Relaxed structures: I41/amd Mo2N(001) on P212121 BeO2H2(011)

2 cells of Mo2N(001) on 1 of BeO2H2(011), with [100] along [100]; the film is strained by +4.2% and −2.2% in the plane and −0.4% along its normal. The learned potential PET-MAD placed the film on the substrate, for up to three pairs of terminations. DFT then relaxed up to 6 Å on each side of the interface, with the rest of the substrate held and the rest of the film rigid, and the same atoms of each slab alone.

The interface (16 Be, 32 H, 24 Mo, 12 N and 32 O atoms), relaxed in r2SCAN+rVV10:
116
Lattice="4.4319 0 0 0 8.3211 0 0 0 40.32" pbc="T T F"
H 3.747 5.88 6.929
O 2.927 5.411 7.104
H 0.999 7.429 7.061
H 3.306 4.267 7.616
O 0.931 7.043 7.932
H 2.766 0.782 8.208
O 3.722 0.74 8.303
O 3.529 3.417 8.308
Be 2.112 5.992 8.352
Be 4.33 2.154 8.466
H 0.546 4.508 8.835
Be 4.325 7.706 8.993
O 1.295 2.133 9.13
O 1.429 4.758 9.166
Be 2.316 3.397 9.367
O 3.093 6.764 9.422
H 1.316 1.375 9.745
H 1.647 7.646 10.227
H 3.286 6.354 10.283
O 0.768 8.053 10.348
O 2.923 3.205 10.87
H 1.017 4.873 10.898
H 3.813 3.582 11.002
H 3.408 1.525 11.431
O 0.821 4.476 11.768
Be 0.158 7.928 11.857
O 3.611 0.88 12.139
O 3.692 6.566 12.103
Be 2.058 3.521 12.232
H 2.8 6.855 12.389
H 0.584 1.908 12.666
Be 4.274 5.242 12.823
O 1.395 7.883 12.916
O 1.476 2.197 12.953
Be 2.374 0.835 13.199
O 3.037 4.287 13.287
H 1.192 7.238 13.624
H 1.632 5.181 14.02
H 3.24 3.895 14.161
O 0.74 5.558 14.171
O 2.955 0.701 14.701
H 1.024 2.364 14.711
H 3.848 1.079 14.852
H 3.408 7.343 15.248
O 0.821 1.972 15.585
Be 0.158 5.424 15.673
O 3.692 4.063 15.919
Be 2.058 1.018 16.048
O 3.611 6.697 15.955
H 2.8 4.351 16.205
H 0.584 7.725 16.483
Be 4.274 2.738 16.64
O 1.395 5.379 16.733
O 1.476 8.014 16.769
Be 2.374 6.652 17.015
O 3.037 1.784 17.103
H 1.179 4.753 17.449
H 1.596 2.747 17.887
H 3.243 1.416 17.984
O 0.703 3.122 18.015
O 2.951 6.422 18.523
H 1.057 8.057 18.457
H 3.851 6.779 18.667
H 3.44 4.85 19.342
O 0.841 7.687 19.338
Be 0.187 2.977 19.552
O 3.762 1.578 19.692
Be 2.097 6.812 19.869
H 2.888 1.852 20.032
O 3.671 4.217 20.053
Be 4.336 0.223 20.352
O 1.478 2.87 20.561
H 0.648 5.334 20.751
O 3.114 7.611 20.839
O 1.588 5.579 20.865
H 1.207 2.094 21.112
Be 2.37 4.141 21.068
H 1.704 0.08 21.541
O 0.841 0.535 21.627
H 3.432 7.078 21.607
N 4.08 6.336 23.212
N 4.095 2.172 23.372
Mo 1.792 6.067 23.388
Mo 1.83 2.314 23.5
Mo 4.431 0.119 23.627
Mo 4.185 4.229 23.566
Mo 2.031 0.064 25.183
Mo 2.072 4.241 25.281
Mo 4.412 6.301 25.318
Mo 0.004 2.183 25.434
N 2.157 6.334 25.414
N 2.182 2.137 25.49
N 2.166 0.079 27.313
Mo 4.369 0.068 27.286
Mo 4.348 4.259 27.284
N 2.162 4.243 27.354
Mo 2.279 6.328 27.54
Mo 2.283 2.155 27.575
Mo 0.086 2.163 29.149
Mo 0.086 6.323 29.149
Mo 2.162 0.079 29.401
N 4.309 0.082 29.361
Mo 2.162 4.239 29.401
N 4.309 4.243 29.361
N 4.353 2.158 31.214
N 4.353 6.318 31.214
Mo 2.166 2.159 31.321
Mo 2.166 6.319 31.321
Mo 4.399 0.079 31.463
Mo 4.399 4.239 31.463
Mo 2.236 0.076 33.112
Mo 2.236 4.236 33.112
Mo 4.379 2.169 33.208
Mo 4.379 6.33 33.208
N 2.146 2.147 33.49
N 2.146 6.308 33.49

The slab of P212121 BeO2H2(011) alone (16 Be, 32 H and 32 O atoms), relaxed in r2SCAN+rVV10:
80
Lattice="4.4319 0 0 0 8.3211 0 0 0 28" pbc="T T F"
H 3.747 5.88 6.569
O 2.927 5.411 6.745
H 0.999 7.429 6.701
H 3.306 4.267 7.256
O 0.931 7.043 7.572
H 2.766 0.782 7.848
O 3.722 0.74 7.944
O 3.529 3.417 7.948
Be 2.112 5.992 7.992
Be 4.33 2.154 8.106
H 0.546 4.508 8.475
Be 4.325 7.706 8.633
O 1.295 2.133 8.77
O 1.429 4.758 8.806
Be 2.316 3.397 9.007
O 3.093 6.764 9.062
H 1.316 1.375 9.385
H 3.286 6.354 9.923
H 1.647 7.646 9.867
O 0.768 8.053 9.988
O 2.923 3.205 10.51
H 1.017 4.873 10.538
H 3.813 3.582 10.642
H 3.408 1.525 11.071
O 0.821 4.476 11.409
Be 0.158 7.928 11.496
O 3.692 6.566 11.743
O 3.611 0.88 11.779
Be 2.058 3.521 11.872
H 2.8 6.855 12.029
H 0.584 1.908 12.306
Be 4.274 5.242 12.463
O 1.476 2.197 12.593
O 1.395 7.883 12.556
Be 2.374 0.835 12.839
O 3.037 4.287 12.927
H 1.192 7.238 13.264
H 1.632 5.181 13.66
H 3.24 3.895 13.801
O 0.74 5.558 13.811
O 2.955 0.701 14.341
H 1.024 2.364 14.351
H 3.848 1.079 14.492
H 3.408 7.343 14.888
O 0.821 1.972 15.225
Be 0.158 5.424 15.313
O 3.692 4.063 15.559
O 3.611 6.697 15.595
Be 2.058 1.018 15.688
H 2.8 4.351 15.845
H 0.584 7.725 16.123
Be 4.274 2.738 16.28
O 1.395 5.379 16.373
O 1.476 8.014 16.409
O 3.037 1.784 16.743
Be 2.374 6.652 16.655
H 1.192 4.728 17.071
H 1.613 2.681 17.473
H 3.23 1.41 17.626
O 0.724 3.058 17.627
O 2.973 6.53 18.169
H 1.045 8.187 18.216
H 3.857 6.926 18.294
H 3.602 4.878 18.783
O 0.844 7.784 19.083
Be 0.199 2.867 19.169
O 3.67 1.536 19.356
O 3.631 4.168 19.454
Be 2.09 6.849 19.514
H 2.785 1.86 19.67
Be 4.287 0.272 20.108
Be 2.199 4.087 20.058
O 1.435 2.81 20.165
H 0.588 5.35 20.241
O 1.545 5.493 20.224
O 3.083 7.598 20.604
H 1.095 1.743 20.997
H 1.607 0.281 21.406
O 0.778 0.79 21.38
H 3.298 7.055 21.366

The strained slab of I41/amd Mo2N(001) alone (24 Mo and 12 N atoms), relaxed in r2SCAN+rVV10:
36
Lattice="4.4319 0 0 0 8.3211 0 0 0 24" pbc="T T F"
N 4.174 2.305 6.832
N 4.174 6.466 6.832
Mo 1.924 2.306 7.125
Mo 1.924 6.466 7.125
Mo 4.256 0.225 7.238
Mo 4.256 4.386 7.238
Mo 2.04 0.225 8.849
Mo 2.04 4.386 8.849
Mo 4.237 2.305 8.99
Mo 4.237 6.466 8.99
N 2.065 2.306 9.12
N 2.066 6.466 9.12
Mo 4.242 0.226 10.929
Mo 4.242 4.387 10.929
N 2.046 0.225 10.97
N 2.046 4.386 10.97
Mo 1.956 2.305 11.201
Mo 1.956 6.466 11.201
Mo 4.207 2.307 12.792
Mo 4.207 6.468 12.792
Mo 1.851 0.223 13.044
N 3.998 0.227 13.004
Mo 1.851 4.384 13.044
N 3.998 4.387 13.004
N 4.042 2.302 14.857
N 4.042 6.463 14.857
Mo 1.855 2.303 14.964
Mo 1.855 6.464 14.964
Mo 4.088 0.223 15.106
Mo 4.088 4.384 15.106
Mo 1.925 0.22 16.755
Mo 1.925 4.381 16.755
Mo 4.067 2.314 16.851
Mo 4.067 6.475 16.851
N 1.835 2.292 17.133
N 1.835 6.452 17.133
